Relaxed structures from a DFT study of interstitial H near the interface of monoclinic HfO2(001) on amorphous SiO2

They can include metastable forms and reference structures, such as a clean host or a free molecule. Learned potentials proposed many of the starting structures, and made any amorphous part.

A periodic cell (HHf100O356Si78, net moment 1 μB), relaxed in HSE06:
535
Lattice="11.5873 11.5557 0 -11.3424 11.5557 0 0 0 26.6217" pbc="T T T"
O -0.955 1.83 0.109
O 0.531 4.084 0.061
O 2.871 8.643 0.106
O -3.517 8.831 0.105
O 7.933 8.831 0.109
O -8.003 11.317 0.097
O 3.458 11.326 0.092
O -0.836 13.382 0.108
O 0.656 15.635 0.055
O 3.002 20.198 0.09
O 1.187 6.744 0.216
O 1.304 18.291 0.214
O -5.179 15.721 0.328
O 6.278 15.711 0.312
O -1.825 5.298 0.527
O 0.586 9.316 0.513
O -8.558 13.84 0.517
O 2.908 13.855 0.513
O -1.7 16.848 0.521
O 0.714 20.862 0.514
O -3.881 11.809 0.616
O 7.583 11.817 0.626
Hf -5.769 11.402 0.68
Hf 5.693 11.414 0.68
O -6.005 7.019 0.753
O 5.389 7.035 0.833
Hf 3.674 18.34 0.947
Hf 3.44 6.761 0.997
Hf -1.464 9.015 0.976
Hf -1.34 20.571 0.977
Hf 0.792 2.23 1.227
Hf 0.911 13.789 1.225
Hf -3.709 4.491 1.251
Hf -3.567 16.03 1.262
Hf -2.211 12.337 1.404
Hf 9.252 12.351 1.411
Hf -6.603 14.733 1.396
Hf 4.848 14.753 1.394
Hf 0.118 5.582 1.589
Hf -9.057 10.095 1.556
Hf 2.415 10.107 1.56
Hf 0.251 17.142 1.588
O 3.55 4.84 1.722
Hf -4.642 7.993 1.677
Hf 6.827 8.011 1.695
O -10.143 11.869 1.782
O 1.324 11.873 1.781
O -3.012 14.227 1.815
O 8.44 14.249 1.815
O 3.74 16.464 1.763
O -5.61 9.731 1.891
O 5.856 9.743 1.888
O -0.831 7.352 2.007
O -0.715 18.908 2.007
H 5.353 5.99 2.247
O -1.328 10.684 2.399
O 10.131 10.696 2.401
O -5.877 12.979 2.363
O 5.599 13.014 2.366
O -3.58 17.728 2.448
O 0.902 3.778 2.55
O -3.715 6.169 2.466
O 1.032 15.332 2.545
O -8.181 8.351 2.567
O 3.298 8.365 2.584
O -0.638 1.745 2.742
O -2.846 8.667 2.721
O 8.62 8.68 2.716
O -0.514 13.298 2.742
O 1.716 6.283 2.786
O -7.616 10.951 2.795
O 3.862 10.976 2.784
O -5.012 15.525 2.835
O 6.428 15.579 2.829
O 1.793 17.824 2.829
O -1.13 5.121 3.235
O -7.783 14.404 3.242
O 3.666 14.412 3.226
O -1.02 16.669 3.227
O 1.256 9.74 3.273
O -3.193 12.098 3.278
O 8.281 12.128 3.289
O 1.369 21.291 3.271
O -5.578 7.578 3.488
O 5.993 7.671 3.57
Hf 2.615 4.601 3.694
Hf -1.968 6.972 3.715
Hf -11.125 11.555 3.656
Hf 0.341 11.557 3.657
Hf -4.184 13.827 3.702
Hf 7.269 13.851 3.691
Hf 2.743 16.177 3.699
Hf -1.857 18.524 3.711
Hf -6.628 9.344 3.75
Hf 4.847 9.366 3.76
Hf -7.369 12.598 4.037
Hf 4.095 12.617 4.035
Hf 1.778 7.936 4.138
Hf -2.796 10.295 4.103
Hf 8.669 10.31 4.103
Hf -5.051 17.248 4.146
Hf 1.887 19.486 4.134
Hf -0.607 3.349 4.164
Hf -5.147 5.691 4.181
Hf -0.482 14.909 4.159
O -9.405 12.345 4.414
O 2.062 12.348 4.414
O -2.609 3.046 4.511
O 4.304 5.392 4.477
O -4.808 10.023 4.464
O 6.656 10.097 4.451
O -2.481 14.584 4.513
O 4.445 16.944 4.485
O -0.232 7.562 4.564
O -0.121 19.113 4.568
O -0.918 10.556 5.048
O 10.548 10.558 5.05
O -5.479 12.864 5.04
O 5.985 12.888 5.041
O 1.309 3.635 5.103
O -3.245 5.936 5.12
O 1.429 15.196 5.103
O -3.127 17.486 5.109
O -7.824 8.251 5.16
O 3.65 8.256 5.164
O -0.309 1.471 5.34
O -0.185 13.024 5.339
O 2.058 6.081 5.407
O -2.505 8.385 5.374
O -7.084 10.718 5.353
O 4.379 10.731 5.356
O -4.739 15.329 5.387
O 6.731 15.343 5.39
O 2.191 17.633 5.417
O -2.394 19.947 5.367
O 1.368 8.975 5.92
O -3.183 11.302 5.923
O 8.289 11.303 5.934
O -7.744 13.594 5.908
O 3.719 13.61 5.904
O 1.484 20.525 5.921
O -0.964 4.385 5.959
O -0.845 15.941 5.955
O -5.507 6.599 6.051
O 5.948 6.578 6.051
Hf 1.598 1.738 6.288
Hf -0.606 8.623 6.343
Hf -5.181 10.961 6.298
Hf 6.288 10.973 6.3
Hf 1.718 13.297 6.287
Hf -2.866 15.618 6.341
Hf -0.494 20.177 6.341
Hf -2.981 4.06 6.351
Hf 3.927 6.358 6.376
Hf 4.052 17.915 6.378
Hf -8.36 9.654 6.747
Hf 3.111 9.66 6.75
Hf -1.438 11.979 6.713
Hf 10.032 11.978 6.717
Hf -6.023 14.309 6.718
Hf 5.442 14.315 6.721
Hf 0.775 5.069 6.791
Hf -3.763 7.35 6.795
Hf 0.893 16.622 6.789
Hf -3.654 18.901 6.776
O -9.329 11.444 7.042
O 2.139 11.449 7.044
O 4.358 4.53 7.138
O -4.744 9.125 7.107
O 6.706 9.124 7.09
O -2.373 13.795 7.133
O 9.096 13.796 7.136
O 4.492 16.094 7.146
O -0.148 6.859 7.237
O -0.027 18.414 7.236
O -0.586 10.281 7.644
O -0.464 21.834 7.647
O 1.65 3.355 7.714
O -5.134 12.605 7.66
O 6.332 12.612 7.662
O 1.772 14.913 7.714
O -2.892 5.657 7.772
O -7.464 7.959 7.768
O 3.999 7.959 7.769
O -2.774 17.214 7.764
O -6.678 10.518 7.933
O 4.787 10.522 7.935
O 0.226 12.846 7.95
O 0.107 1.289 7.952
O 2.449 5.917 8.038
O -2.108 8.194 8.034
O -4.323 15.182 7.992
O 7.146 15.183 7.996
O 2.572 17.472 8.041
O -1.991 19.75 8.027
O 2.009 9.303 8.508
O -2.516 11.638 8.518
O 8.953 11.64 8.523
O -7.059 13.989 8.541
O 4.402 13.989 8.538
O 2.132 20.857 8.509
O -0.308 4.709 8.62
O -0.189 16.264 8.617
O -4.798 7.035 8.681
O 6.666 7.037 8.674
Hf -5.797 8.807 8.942
Hf 5.669 8.807 8.937
Hf -10.375 11.112 8.877
Hf 1.089 11.115 8.876
Hf -3.432 13.429 8.9
Hf 8.035 13.429 8.904
Hf 3.323 4.207 8.973
Hf 3.445 15.764 8.975
Hf -1.232 6.513 9.07
Hf -1.114 18.069 9.063
Hf -6.639 12.153 9.286
Hf 4.824 12.155 9.288
Hf 0.16 2.895 9.376
Hf -4.365 5.207 9.44
Hf -2.087 9.833 9.359
Hf 9.379 9.83 9.357
Hf 0.28 14.451 9.374
Hf -4.243 16.764 9.432
Hf 2.492 7.555 9.454
Hf 2.612 19.109 9.455
O -4.073 9.536 9.731
O 7.391 9.541 9.723
O -8.636 11.814 9.666
O 2.829 11.815 9.667
O -1.826 2.44 9.871
O 0.529 7.103 9.924
O -1.706 13.993 9.87
O 5.218 16.448 9.865
O -6.248 16.452 9.859
O 0.649 18.658 9.922
O -0.209 10.135 10.201
O -0.086 21.689 10.203
O 2.021 3.181 10.306
O -4.755 12.399 10.254
O 6.709 12.401 10.255
O 2.141 14.737 10.306
O -2.502 5.378 10.398
O -7.039 7.738 10.391
O 4.427 7.739 10.389
O -2.381 16.932 10.391
O 0.466 0.992 10.549
O -6.326 10.228 10.514
O 5.139 10.23 10.513
O 0.588 12.549 10.548
O -4.007 14.848 10.529
O 7.461 14.848 10.533
O 2.834 5.602 10.635
O 2.956 17.157 10.637
O -1.77 7.913 10.732
O -1.65 19.47 10.727
O 2.112 8.832 11.107
O 8.97 10.949 11.137
O -2.495 10.95 11.138
O -7.025 13.175 11.068
O 4.44 13.179 11.068
O 2.233 20.387 11.108
O -0.211 3.87 11.254
O -0.092 15.427 11.252
O -4.75 6.119 11.517
Hf -9.022 12.765 11.527
Hf 2.443 12.766 11.527
O -4.627 17.675 11.514
Hf -2.247 3.625 11.588
Hf 4.71 5.924 11.624
Hf -4.402 10.457 11.604
Hf 7.062 10.459 11.601
Hf -2.128 15.182 11.583
Hf 4.832 17.479 11.628
Hf 0.116 8.248 11.712
Hf 0.237 19.803 11.71
Hf -0.709 11.532 11.832
Hf 10.756 11.53 11.832
Hf -5.213 13.754 11.793
Hf 6.251 13.756 11.796
Hf -7.612 9.464 11.899
Hf 3.854 9.466 11.898
Hf 1.555 4.592 12.032
Hf 1.675 16.147 12.031
O -8.445 11.138 12.342
O 3.021 11.139 12.342
Hf -3.053 7.029 12.387
O -3.941 8.757 12.377
O 7.52 8.757 12.371
Hf -2.933 18.586 12.385
O -6.333 15.413 12.487
O 5.132 15.414 12.492
O 1.463 6.87 12.573
O 1.583 18.424 12.572
O -0.448 9.835 12.708
O -0.327 21.389 12.709
O 2.542 2.89 12.846
O -1.708 13.204 12.796
O 9.757 13.203 12.796
O 2.663 14.446 12.846
O -4.139 12.227 12.878
O 7.326 12.227 12.878
O -7.462 7.704 12.998
O 4.006 7.706 12.996
O -3.729 14.625 13.038
O 7.737 14.625 13.041
O -2.116 4.942 13.086
O -6.01 10.508 13.086
O 5.455 10.509 13.085
O -1.998 16.499 13.082
O -0.981 7.067 13.178
O -10.654 12.205 13.154
O 0.812 12.206 13.154
O -0.86 18.623 13.175
O 3.287 5.388 13.27
O 3.407 16.942 13.272
Si -7.345 14.664 13.541
Si 4.118 14.665 13.543
Si 2.718 6.88 13.588
O -6.563 13.157 13.599
O 4.901 13.158 13.599
Si -3.096 13.259 13.643
Si 8.37 13.259 13.645
Si 2.837 18.434 13.588
O 0.472 4.776 13.652
O 0.59 16.33 13.65
Si -0.879 5.578 13.937
Si -0.761 17.133 13.934
Si -6.311 11.61 14.233
Si 5.154 11.611 14.233
O 1.602 9.819 14.268
O 1.722 21.374 14.269
O -3.394 6.923 14.366
O -3.27 18.483 14.365
Si -10.644 11.276 14.466
Si 0.822 11.277 14.466
O 2.306 7.404 15.064
O -0.682 11.011 15.061
O 10.782 11.013 15.06
O -7.546 11.059 15.073
O 3.92 11.06 15.074
O -7.446 15.075 15.055
O 4.014 15.07 15.057
O 2.423 18.958 15.064
O -3.148 13.236 15.266
O 8.319 13.235 15.267
O -5.209 11.806 15.384
O 6.256 11.809 15.383
O -1.058 5.371 15.536
Si 1.617 8.796 15.536
O -0.939 16.926 15.533
Si 1.736 20.351 15.537
O -2.496 9.095 15.563
O 8.966 9.099 15.565
O -9.837 11.955 15.719
O 1.628 11.957 15.718
Si -3.238 7.651 15.776
Si -3.114 19.209 15.776
O 0.073 8.642 15.962
Si -1.11 9.764 16.013
O 0.192 20.198 15.963
Si -0.99 21.322 16.014
Si -4.454 12.941 16.232
Si 7.011 12.943 16.232
Si -8.569 11.122 16.302
Si 2.896 11.125 16.302
O -4.694 7.855 16.422
O 6.773 7.85 16.425
O -5.345 14.294 16.437
O 6.121 14.297 16.435
Si -6.738 15.137 16.49
Si 4.728 15.139 16.489
O -9.007 9.593 16.677
O 2.459 9.595 16.677
O 4.774 5.155 16.786
O 4.895 16.714 16.781
O -2.44 6.872 16.982
O -2.311 18.433 16.981
Si -1.212 5.832 17.073
Si -1.087 17.388 17.07
O -1.231 10.313 17.509
O 10.235 10.317 17.51
O -7.815 14.519 17.51
O 3.655 14.523 17.515
O 0.149 6.552 17.57
O -7.938 11.875 17.569
O 3.527 11.878 17.569
O 0.278 18.101 17.564
O -6.888 7.708 17.661
O 4.574 7.708 17.654
O -4.136 12.331 17.692
O 7.326 12.333 17.693
Si -5.379 8.314 17.791
Si 6.082 8.316 17.789
Si 4.197 6.151 17.93
O -5.144 9.9 17.882
O 6.32 9.901 17.874
Si 4.323 17.705 17.932
O 2.618 5.996 18.118
O 2.745 17.55 18.129
O -1.445 4.666 18.217
O -1.324 16.223 18.214
Si -8.269 13.245 18.372
Si 3.198 13.248 18.374
O 1.501 1.71 18.699
Si -4.43 11.086 18.715
Si 7.033 11.085 18.713
O 1.625 13.272 18.7
Si 1.199 6.363 18.772
Si 1.322 17.917 18.773
Si -1.399 10.586 19.075
Si 10.064 10.587 19.076
O -4.808 7.691 19.188
O 6.646 7.698 19.192
O 4.963 5.67 19.266
O 5.098 17.217 19.261
O -2.994 10.697 19.375
O 8.468 10.695 19.373
O -0.597 11.931 19.442
O 10.864 11.932 19.447
O 1.325 7.714 19.628
O 1.442 19.269 19.627
Si -0.751 4.374 19.686
O 0.656 5.175 19.721
O -7.369 13.285 19.693
O 4.098 13.285 19.696
Si -0.633 15.93 19.683
O 0.774 16.731 19.722
Si 0.387 1.466 19.852
O -0.715 9.389 19.929
O -5.509 11.398 19.871
O 5.952 11.392 19.868
Si 0.51 13.024 19.85
O -0.595 20.944 19.929
O -0.443 2.831 20
O -0.324 14.386 19.997
Si -5.323 6.431 20.056
Si 6.132 6.438 20.06
O -4.086 5.448 20.322
O -3.973 17.01 20.321
Si 0.73 8.915 20.497
O -9.643 10.118 20.455
O 1.823 10.12 20.455
Si 0.849 20.47 20.498
Si -6.523 12.346 20.686
Si 4.944 12.343 20.686
O -1.671 4.861 20.925
O -1.557 16.416 20.92
O -10.155 12.549 21.201
O 1.31 12.551 21.199
O -5.998 6.825 21.485
O 5.459 6.83 21.49
O -5.515 13.281 21.517
O 5.956 13.272 21.518
Si -3.021 16.572 21.548
Si -3.137 5.009 21.551
Si -9.264 11.231 21.584
Si 2.201 11.234 21.583
O -7.661 11.543 21.551
O 3.804 11.543 21.552
O -6.127 15.759 21.997
O 5.353 15.754 21.991
O 0.557 8.474 22.05
O 7.875 15.145 22.146
O -3.601 15.157 22.147
O 0.676 20.03 22.051
Si -5.101 14.565 22.377
Si 6.374 14.556 22.376
Si 5.032 5.709 22.576
Si 5.159 17.258 22.567
O -3.168 6.185 22.687
O -3.047 17.754 22.68
O -9.743 10.6 23.02
O 1.719 10.604 23.019
O 3.547 5.843 23.132
O 3.667 17.381 23.106
Si 0.752 9.33 23.406
Si 0.874 20.883 23.408
O -5.461 5.839 23.855
O -0.684 9.806 23.948
O -5.284 14.035 23.905
O 6.188 14.031 23.905
O -5.332 17.394 23.855
O -0.56 21.367 23.949
Si -4.066 6.605 23.986
Si -3.941 18.167 23.982
O -4.338 8.167 24.248
O 7.116 8.172 24.251
O -1.2 12.248 24.334
O 10.26 12.251 24.337
O -0.206 2.972 24.423
O 1.716 4.684 24.379
O -0.104 14.534 24.422
O 1.834 16.221 24.362
O -3.178 10.407 24.493
O 8.287 10.406 24.496
Si 3.226 5.181 24.584
O 1.341 8.411 24.597
O -7.805 12.984 24.596
O 3.66 12.986 24.59
Si 3.341 16.726 24.559
O 1.459 19.96 24.598
O -0.753 5.484 24.761
Si -1.652 10.759 24.799
Si 9.813 10.76 24.802
O -0.624 17.052 24.76
Si -6.533 13.988 24.906
Si 4.935 13.987 24.902
O -7.199 15.445 24.941
O 4.267 15.444 24.928
Si 0.34 4.35 25.072
Si 0.458 15.907 25.068
Si -0.359 1.601 25.212
Si -0.24 13.16 25.21
O -3.312 6.026 25.302
Si -4.182 9.409 25.292
Si 7.277 9.414 25.294
O -3.187 17.587 25.295
O 3.457 6.214 25.743
O -5.512 10.19 25.715
O 5.951 10.203 25.716
O -10.205 12.612 25.676
O 1.261 12.627 25.674
O 3.568 17.769 25.71
Si -1.774 6.207 25.775
Si -1.652 17.765 25.776
O -1.307 7.709 26.012
Si -8.571 12.64 25.985
Si 2.895 12.651 25.982
O -1.197 19.271 26.013
Si 1.375 8.228 26.194
Si 1.504 19.769 26.195
O -1.49 10.755 26.416
O 9.975 10.756 26.419
O -6.122 13.387 26.374
O 5.336 13.388 26.373
